Relaxed structures from a DFT study of these cases:
- bulk wurtzite AlN; stress-free
- bulk AlB2-type TiB2; stress-free
- a shorted capacitor of wurtzite AlN (0001) between Ti-ended TiB2(0001) electrodes; 8 cation planes thick, AlB2-type TiB2 strained to fit the film, abrupt single-domain model

They can include metastable forms, forms that only their symmetry keeps from distorting, and reference structures, such as a clean host or a free molecule. Many lattices were held, and may come from another functional. Learned potentials proposed many of the starting structures, and made any amorphous part.

A periodic stack of film and electrode (8 Al, 6 B, 8 N and 4 Ti atoms), relaxed in r2SCAN+rVV10 with its third lattice vector free:
26
Lattice="3.1007 0 0 -1.5503 2.6853 0 1.5305 0.8974 31.4079" pbc="T T T"
N 1.547 2.689 1.832
Al 1.547 0.898 2.445
N 1.545 0.898 4.325
Al 1.545 2.688 4.941
N 1.546 2.689 6.821
Al 1.546 0.899 7.435
N 1.546 0.898 9.314
Al 1.546 2.688 9.928
N 1.546 2.688 11.807
Al 1.546 0.898 12.421
N 1.545 0.897 14.301
Al 1.545 2.687 14.916
N 1.547 2.687 16.795
Al 1.549 0.897 17.432
Ti 1.54 2.688 19.693
B 1.539 0.898 21.219
B 3.09 1.792 21.212
Ti 1.54 2.687 22.825
B 1.537 0.899 24.408
B 3.091 1.793 24.417
Ti 1.54 2.69 26.012
B 1.536 0.901 27.581
B 3.089 1.798 27.584
Ti 1.537 2.695 29.099
N 3.079 1.798 30.721
Al 1.529 0.903 31.365
